Relaxed structures: I4/mcm SrS2(100) on Fm-3m BaS(100)

3 cells of SrS2(100) on 7 of BaS(100), with [01-1] along [01-3]; the film is strained by +3.6% and −1.4% in the plane and −1.2% along its normal. The learned potential PET-MAD placed the film on the substrate, for up to three pairs of terminations. DFT then relaxed up to 6 Å on each side of the interface, with the rest of the substrate held and the rest of the film rigid, and the same atoms of each slab alone.

The interface (42 Ba, 114 S and 36 Sr atoms), relaxed in r2SCAN+rVV10:
192
Lattice="4.517 9.034 0 -13.551 4.517 0 0 0 50.4" pbc="T T F"
S 0.002 0.002 7.689
Ba -6.772 2.259 7.683
Ba -2.255 2.259 7.683
S -9.032 4.519 7.689
S -4.515 4.519 7.689
S 0.002 4.519 7.689
Ba -11.289 6.776 7.683
Ba -6.772 6.776 7.683
Ba -2.255 6.776 7.683
Ba 2.262 6.776 7.683
S -9.032 9.036 7.689
S -4.515 9.036 7.689
S 0.002 9.036 7.689
Ba -6.772 11.293 7.683
S -6.774 2.264 10.814
S -2.257 2.264 10.814
Ba -13.547 4.521 10.823
Ba -9.03 4.521 10.823
Ba -4.513 4.521 10.823
Ba 0.004 4.521 10.823
S -11.291 6.781 10.814
S -6.774 6.781 10.814
S -2.257 6.781 10.814
S 2.26 6.781 10.814
Ba -9.03 9.038 10.823
Ba -4.513 9.038 10.823
Ba 0.004 9.038 10.823
S -6.774 11.298 10.814
S 0 0 14.031
Ba -6.776 2.258 14.031
Ba -2.259 2.259 14.031
S -9.034 4.517 14.031
S -4.517 4.517 14.031
S 0 4.517 14.031
Ba -11.292 6.776 14.031
Ba -6.776 6.776 14.031
Ba -2.259 6.775 14.031
Ba 2.258 6.775 14.031
S -9.034 9.034 14.031
S -4.517 9.034 14.031
S 0 9.034 14.031
Ba -6.776 11.293 14.031
Ba 0 0 17.225
S -6.776 2.258 17.225
S -2.259 2.259 17.225
Ba -9.034 4.517 17.225
Ba -4.517 4.517 17.225
Ba 0 4.517 17.225
S -11.292 6.776 17.225
S -6.776 6.776 17.225
S -2.259 6.775 17.225
S 2.258 6.775 17.225
Ba -9.034 9.034 17.225
Ba -4.517 9.034 17.225
Ba 0 9.034 17.225
S -6.776 11.293 17.225
Ba -2.257 2.257 20.286
S -0.009 4.494 20.293
S 0.012 9.053 20.293
Ba 2.268 6.708 20.359
Ba -2.265 6.84 20.359
Ba -6.708 2.332 20.49
S -4.498 4.601 20.467
Ba -11.357 6.699 20.49
S -9.027 8.952 20.527
S -4.52 9.114 20.527
S -9.049 13.465 20.468
S -9.032 4.516 20.58
Ba -6.733 6.797 20.582
Ba -6.814 11.268 20.585
S -2.256 2.255 23.223
Ba -0.198 4.481 23.323
Ba 0.204 9.064 23.323
S 2.044 6.518 23.394
S -2.038 7.028 23.391
S -6.319 2.412 23.715
S -11.742 6.618 23.718
Ba -9.029 4.513 23.805
Ba -4.115 4.693 23.754
Ba -9.338 8.787 23.772
Ba 4.123 8.852 23.755
Ba -4.207 9.274 23.773
S -6.864 11.257 24.148
S -6.678 6.808 24.153
S -8.01 2.669 26.149
S -1.764 4.429 26.135
S -10.046 6.353 26.15
S 1.778 9.112 26.136
S -4.234 7.524 26.28
S -9.303 10.532 26.279
Sr 0.864 2.941 26.842
Sr -0.851 10.599 26.843
Sr -6.198 5.34 26.925
Sr 0.009 6.769 26.898
Sr -6.77 9.026 26.91
Sr -7.339 12.714 26.925
S -1.101 0.569 27.373
S -3.401 3.936 27.373
S 2.631 5.44 27.519
S -2.615 8.098 27.517
S -8.659 6.619 27.744
S -4.878 11.434 27.744
S -6.329 3.214 29.122
S -0.296 4.691 29.072
S -11.727 5.807 29.12
S 0.309 8.847 29.071
S -5.684 7.317 29.159
S -7.854 10.736 29.161
Sr -2.251 2.251 29.8
Sr -2.999 6.016 29.809
Sr 3.013 7.523 29.81
Sr -9.028 4.51 29.918
Sr -9.791 8.303 29.915
Sr -3.746 9.749 29.914
S 0.367 0.923 30.604
S -4.867 3.58 30.602
S 1.089 5.066 30.629
S -1.072 8.471 30.631
S -7.112 6.967 30.678
S -6.423 11.086 30.676
S -7.916 2.816 32.153
S -1.894 4.321 32.153
S -10.141 6.204 32.157
S -4.118 7.709 32.157
S 1.904 9.215 32.157
S -9.422 10.344 32.153
Sr 0.758 3.006 32.881
Sr -6.013 5.261 32.891
Sr 0.01 6.767 32.891
Sr -6.77 9.028 32.881
Sr -0.747 10.534 32.881
Sr -7.518 12.79 32.891
S -1.132 0.555 33.616
S -3.366 3.945 33.621
S 2.657 5.451 33.621
S -8.661 6.577 33.616
S -2.638 8.083 33.616
S -4.872 11.474 33.621
S -6.377 3.192 35.171
S -0.354 4.698 35.171
S -11.68 5.827 35.166
S -5.658 7.333 35.166
S 0.365 8.838 35.166
S -7.883 10.721 35.171
Sr -2.248 2.25 35.905
Sr -9.028 4.511 35.894
Sr -3.006 6.017 35.894
Sr 3.017 7.522 35.894
Sr -9.777 8.273 35.905
Sr -3.754 9.778 35.905
S 0.398 0.934 36.635
S -4.897 3.566 36.629
S 1.126 5.072 36.629
S -7.13 6.957 36.635
S -1.108 8.462 36.635
S -6.402 11.095 36.629
S -7.887 2.827 38.139
S -1.864 4.332 38.139
S -10.166 6.197 38.139
S -4.144 7.702 38.139
S 1.879 9.208 38.139
S -9.392 10.355 38.139
Sr 0.761 3.003 38.94
Sr -6.768 9.026 38.94
Sr -0.745 10.532 38.94
Sr -6.012 5.261 38.95
Sr 0.011 6.767 38.95
Sr -7.518 12.79 38.95
S -1.194 0.535 39.637
S -3.305 3.967 39.641
S 2.718 5.473 39.641
S -8.723 6.558 39.637
S -2.7 8.063 39.637
S -4.81 11.496 39.641
S -6.29 3.214 41.303
S -0.268 4.719 41.303
S -11.76 5.805 41.301
S -5.737 7.311 41.301
S 0.285 8.817 41.301
S -7.796 10.742 41.303
Sr -2.247 2.251 41.831
Sr -9.026 4.511 41.826
Sr -3.003 6.016 41.826
Sr 3.02 7.522 41.826
Sr -9.776 8.273 41.831
Sr -3.753 9.779 41.831
S 0.261 0.862 42.7
S -4.758 3.635 42.696
S 1.265 5.141 42.696
S -7.267 6.884 42.7
S -1.245 8.39 42.7
S -6.263 11.163 42.696

The strained slab of I4/mcm SrS2(100) alone (72 S and 36 Sr atoms), relaxed in r2SCAN+rVV10:
108
Lattice="4.517 9.034 0 -13.551 4.517 0 0 0 30.24" pbc="T T F"
S -7.762 2.886 6.825
S -1.74 4.391 6.825
S -10.287 6.127 6.826
S -4.264 7.633 6.826
S 1.758 9.138 6.826
S -9.268 10.414 6.825
Sr 0.763 3.003 7.696
Sr -6.014 5.26 7.702
Sr 0.008 6.766 7.702
Sr -6.765 9.025 7.696
Sr -0.743 10.531 7.696
Sr -7.52 12.788 7.702
S -1.21 0.54 8.212
S -3.287 3.959 8.213
S -8.739 6.562 8.212
S -2.716 8.068 8.212
S -10.816 9.982 8.212
S -4.793 11.487 8.212
S -6.311 3.215 9.872
S -0.288 4.721 9.873
S -11.741 5.8 9.871
S -5.718 7.305 9.871
S 0.304 8.811 9.871
S -7.816 10.743 9.872
Sr -2.25 2.248 10.57
Sr -9.026 4.508 10.554
Sr -3.003 6.014 10.554
Sr 3.02 7.52 10.554
Sr -9.778 8.271 10.57
Sr -3.755 9.776 10.57
S 0.376 0.924 11.378
S -4.873 3.575 11.375
S 1.149 5.081 11.375
S -7.152 6.946 11.378
S -1.13 8.452 11.378
S -6.379 11.104 11.375
S -7.915 2.813 12.88
S -1.892 4.319 12.88
S -10.14 6.201 12.884
S -4.117 7.707 12.884
S 1.906 9.213 12.884
S -9.42 10.342 12.88
Sr 0.76 3.003 13.608
Sr -6.011 5.259 13.618
Sr 0.011 6.765 13.618
Sr -6.769 9.026 13.608
Sr -0.746 10.532 13.608
Sr -7.517 12.787 13.618
S -1.131 0.553 14.343
S -3.365 3.943 14.348
S 2.658 5.449 14.348
S -8.659 6.575 14.343
S -2.637 8.081 14.343
S -4.87 11.471 14.348
S -6.376 3.19 15.898
S -0.353 4.696 15.898
S -11.679 5.825 15.894
S -5.656 7.33 15.894
S 0.366 8.836 15.894
S -7.881 10.718 15.898
Sr -2.247 2.248 16.632
Sr -9.027 4.509 16.622
Sr -3.004 6.015 16.622
Sr 3.018 7.52 16.622
Sr -9.775 8.27 16.632
Sr -3.753 9.776 16.632
S 0.4 0.932 17.362
S -4.895 3.564 17.357
S 1.128 5.07 17.357
S -7.129 6.954 17.362
S -1.106 8.46 17.362
S -6.401 11.092 17.357
S -7.885 2.824 18.866
S -1.863 4.33 18.866
S -10.165 6.195 18.866
S -4.142 7.7 18.866
S 1.88 9.206 18.866
S -9.391 10.353 18.866
Sr 0.762 3.001 19.668
Sr -6.01 5.259 19.677
Sr 0.012 6.765 19.677
Sr -6.766 9.024 19.668
Sr -0.744 10.53 19.668
Sr -7.516 12.788 19.677
S -1.193 0.533 20.364
S -3.303 3.965 20.368
S 2.72 5.471 20.368
S -8.721 6.555 20.364
S -2.699 8.061 20.364
S -4.809 11.493 20.368
S -6.289 3.211 22.031
S -0.266 4.717 22.031
S -11.759 5.803 22.028
S -5.736 7.309 22.028
S 0.287 8.815 22.028
S -7.795 10.74 22.031
Sr -2.246 2.248 22.559
Sr -9.024 4.508 22.554
Sr -3.002 6.014 22.554
Sr 3.021 7.52 22.554
Sr -9.774 8.271 22.559
Sr -3.751 9.777 22.559
S 0.262 0.86 23.428
S -4.756 3.633 23.424
S 1.266 5.138 23.424
S -7.266 6.882 23.428
S -1.243 8.388 23.428
S -6.262 11.161 23.424
